Relaxed structures: Fm-3m NbN(100) on Fd-3m Ge(100)

8 cells of NbN(100) on 5 of Ge(100), with [010] along [01-3]; the film is strained by +1.6% and +1.6% in the plane and −0.3% along its normal. The learned potential PET-MAD placed the film on the substrate, for up to three pairs of terminations. DFT then relaxed up to 6 Å on each side of the interface, with the rest of the substrate held and the rest of the film rigid, and the same atoms of each slab alone.

The interface (80 Ge, 10 H, 48 N and 48 Nb atoms), relaxed in r2SCAN+rVV10:
186
Lattice="4.0008 8.0016 0 -8.0016 4.0008 0 0 0 50.4" pbc="T T F"
H -2.807 2.016 7.403
H -1.188 2.007 7.408
H -6.807 6.016 7.403
H -5.189 6.008 7.408
H -2.807 6.016 7.403
H -1.188 6.008 7.408
H 1.194 6.016 7.403
H 2.812 6.008 7.408
H -2.807 10.017 7.403
H -1.188 10.009 7.408
Ge -3.996 2.009 8.347
Ge 0.005 2.009 8.347
Ge -3.996 6.01 8.347
Ge 0.005 6.01 8.347
Ge -3.996 10.011 8.347
Ge 0.003 0.008 9.725
Ge -3.997 4.009 9.725
Ge 0.003 4.009 9.725
Ge -3.997 8.01 9.725
Ge 0.003 8.01 9.725
Ge -5.998 4.005 11.134
Ge -1.997 4.005 11.134
Ge 2.004 4.005 11.134
Ge -1.997 8.006 11.134
Ge 2.004 8.006 11.134
Ge -1.999 2.005 12.555
Ge -6 6.005 12.555
Ge -1.999 6.005 12.555
Ge 2.001 6.005 12.555
Ge -2 10.006 12.555
Ge -4.001 2 13.971
Ge 0 2 13.971
Ge -4.001 6.001 13.971
Ge 0 6.001 13.971
Ge -4.001 10.002 13.971
Ge 0 0 15.386
Ge -4.001 4.001 15.386
Ge 0 4.001 15.386
Ge -4.001 8.002 15.386
Ge 0 8.002 15.386
Ge -6.001 4.001 16.8
Ge -2 4.001 16.8
Ge 2 4.001 16.8
Ge -2 8.002 16.8
Ge 2 8.002 16.8
Ge -2 2 18.215
Ge -6.001 6.001 18.215
Ge -2 6.001 18.215
Ge 2 6.001 18.215
Ge -2 10.002 18.215
Ge -4.001 2 19.629
Ge 0 2 19.629
Ge -4.001 6.001 19.629
Ge 0 6.001 19.629
Ge -4.001 10.002 19.629
Ge 0 0 21.044
Ge -4.001 4.001 21.044
Ge 0 4.001 21.044
Ge -4.001 8.002 21.044
Ge 0 8.002 21.044
Ge -6.001 4.001 22.458
Ge -2 4.001 22.458
Ge 2 4.001 22.458
Ge -2 8.002 22.458
Ge 2 8.002 22.458
Ge -2 2 23.873
Ge -6.001 6.001 23.873
Ge -2 6.001 23.873
Ge 2 6.001 23.873
Ge -2 10.002 23.873
Ge -3.985 2.055 25.248
Ge 0.001 1.945 25.287
Ge 0.009 5.913 25.282
Ge -4.006 6.076 25.283
Ge -4.025 9.975 25.34
Ge 0.025 7.998 26.527
Ge -3.98 4.079 26.644
Ge 0.002 3.895 26.744
Ge -4.041 7.998 26.84
Ge 3.981 7.983 26.756
Ge -1.877 7.958 28.013
Ge -5.957 3.974 28.067
Ge -2.016 4.037 28.141
Ge 1.899 8.017 28.109
Ge 1.929 3.871 28.322
Ge -2.874 2.041 29.355
Ge -1.298 6.034 29.406
Ge 1.25 6.038 29.439
Ge -1.502 9.968 29.358
Ge -6.013 5.766 29.697
N -3.613 7.737 31.62
N -4.352 10.76 31.586
Nb -2.615 9.576 31.844
N -1.403 1.626 31.912
Nb -3.698 2.541 31.852
Nb -7.485 4.69 31.875
Nb -4.353 5.786 31.913
Nb 1.686 7.569 31.872
N -0.52 8.608 31.928
Nb -5.5 8.914 31.91
N -5.49 3.668 32.016
N -2.582 4.649 31.981
Nb -1.614 6.729 31.987
N 1.404 2.874 32.056
Nb -0.603 3.622 32.104
N 0.417 5.674 32.164
Nb -3.467 7.651 33.938
Nb -4.563 10.682 33.888
N -3.404 2.717 34.015
N -7.462 4.614 34.012
N -4.639 5.683 34.027
N 1.48 7.785 34.032
N -5.486 8.622 34.04
N -2.572 9.691 34.013
Nb -1.377 1.743 34.108
Nb 1.338 2.675 34.119
N -0.58 3.851 34.129
N -1.423 6.714 34.145
Nb -0.556 8.787 34.097
Nb -5.449 3.56 34.157
Nb -2.596 4.806 34.184
Nb 0.63 5.748 34.226
Nb -3.725 2.596 36.187
Nb -0.452 3.47 36.217
Nb -4.343 5.746 36.234
N -3.569 7.84 36.192
N -4.383 10.739 36.164
Nb 0.424 0.875 36.273
N -1.709 1.627 36.283
N -5.578 3.865 36.292
N -2.483 4.47 36.318
Nb 2.411 4.875 36.253
N 0.278 5.603 36.333
Nb -1.754 6.574 36.262
N -6.334 6.759 36.277
Nb 1.515 7.458 36.259
N -0.482 8.494 36.277
Nb -2.358 9.745 36.271
Nb -1.538 1.668 38.411
N -3.538 2.668 38.411
Nb -5.538 3.668 38.411
N -0.537 3.668 38.411
N -7.539 4.668 38.411
Nb -2.538 4.668 38.411
N -4.538 5.669 38.411
Nb 0.463 5.669 38.411
Nb -6.539 6.669 38.411
N -1.538 6.669 38.411
Nb -3.538 7.669 38.411
N 1.463 7.669 38.411
N -5.538 8.669 38.411
Nb -0.537 8.669 38.411
N -2.538 9.669 38.411
Nb -4.538 10.67 38.411
N -1.533 1.672 40.568
N -5.534 3.672 40.568
N -2.534 4.673 40.568
N 0.467 5.673 40.568
N -6.534 6.673 40.568
N -3.534 7.673 40.568
N -0.533 8.673 40.568
N -4.534 10.674 40.568
Nb -3.533 2.671 40.734
Nb -0.533 3.671 40.734
Nb -7.534 4.671 40.734
Nb -4.533 5.671 40.734
Nb -1.533 6.671 40.734
Nb 1.468 7.672 40.734
Nb -5.534 8.672 40.734
Nb -2.533 9.672 40.734
Nb -1.529 1.67 42.654
Nb -5.53 3.671 42.654
Nb -2.53 4.671 42.654
Nb 0.471 5.671 42.654
Nb -6.53 6.671 42.654
Nb -3.53 7.671 42.654
Nb -0.529 8.672 42.654
Nb -4.53 10.672 42.654
N -3.527 2.671 42.922
N -0.527 3.672 42.922
N -7.528 4.672 42.922
N -4.527 5.672 42.922
N -1.527 6.672 42.922
N 1.474 7.672 42.922
N -5.528 8.673 42.922
N -2.527 9.673 42.922

The strained slab of Fm-3m NbN(100) alone (48 N and 48 Nb atoms), relaxed in r2SCAN+rVV10:
96
Lattice="4.0008 8.0016 0 -8.0016 4.0008 0 0 0 25.6" pbc="T T F"
N -1.507 1.615 7.204
N -5.5 3.626 7.221
N -2.483 4.607 7.217
N 0.496 5.62 7.218
N -6.479 6.619 7.212
N -3.501 7.63 7.205
N -0.481 8.606 7.206
N -4.478 10.616 7.215
Nb -3.554 2.601 7.506
Nb -0.473 3.559 7.507
Nb -7.516 4.671 7.506
Nb -4.427 5.636 7.507
Nb -1.54 6.617 7.506
Nb 1.544 7.576 7.506
Nb -5.527 8.665 7.507
Nb -2.442 9.616 7.506
Nb -1.352 1.676 9.499
N -3.34 2.687 9.536
Nb -5.456 3.466 9.508
N -0.527 3.781 9.536
N -7.457 4.453 9.536
Nb -2.529 4.768 9.506
N -4.646 5.547 9.536
Nb 0.653 5.678 9.506
Nb -6.634 6.558 9.504
N -1.338 6.687 9.536
Nb -3.455 7.469 9.5
N 1.471 7.783 9.536
N -5.455 8.453 9.536
Nb -0.53 8.768 9.5
N -2.647 9.549 9.536
Nb -4.637 10.559 9.504
N -1.65 1.541 11.671
Nb -3.667 2.543 11.696
Nb -0.445 3.432 11.696
N -5.526 3.792 11.677
N -2.458 4.443 11.675
Nb -7.538 4.805 11.695
N 0.351 5.54 11.676
Nb -4.317 5.693 11.697
Nb -1.668 6.541 11.695
N -6.333 6.695 11.674
Nb 1.551 7.433 11.695
N -3.524 7.79 11.672
N -0.461 8.447 11.672
Nb -5.535 8.805 11.696
Nb -2.316 9.697 11.695
N -4.335 10.698 11.675
Nb -1.494 1.616 13.845
N -3.494 2.616 13.845
Nb -5.494 3.617 13.845
N -0.493 3.617 13.845
N -7.495 4.617 13.845
Nb -2.494 4.617 13.845
N -4.494 5.617 13.845
Nb 0.507 5.617 13.845
Nb -6.495 6.617 13.845
N -1.494 6.617 13.845
Nb -3.494 7.617 13.845
N 1.507 7.617 13.845
N -5.494 8.618 13.845
Nb -0.493 8.618 13.845
N -2.494 9.618 13.845
Nb -4.494 10.618 13.845
N -1.489 1.62 16.001
N -5.49 3.621 16.001
N -2.49 4.621 16.001
N 0.511 5.621 16.001
N -6.49 6.621 16.001
N -3.49 7.621 16.001
N -0.489 8.622 16.001
N -4.49 10.622 16.001
Nb -3.489 2.619 16.168
Nb -0.488 3.619 16.168
Nb -7.49 4.619 16.168
Nb -4.489 5.62 16.168
Nb -1.489 6.62 16.168
Nb 1.512 7.62 16.168
Nb -5.489 8.62 16.168
Nb -2.489 9.62 16.168
Nb -1.485 1.618 18.087
Nb -5.486 3.619 18.087
Nb -2.486 4.619 18.087
Nb 0.515 5.619 18.087
Nb -6.486 6.62 18.087
Nb -3.486 7.62 18.087
Nb -0.485 8.62 18.087
Nb -4.486 10.62 18.087
N -3.483 2.62 18.355
N -0.482 3.62 18.355
N -7.484 4.62 18.355
N -4.483 5.62 18.355
N -1.483 6.621 18.355
N 1.518 7.621 18.355
N -5.484 8.621 18.355
N -2.483 9.621 18.355
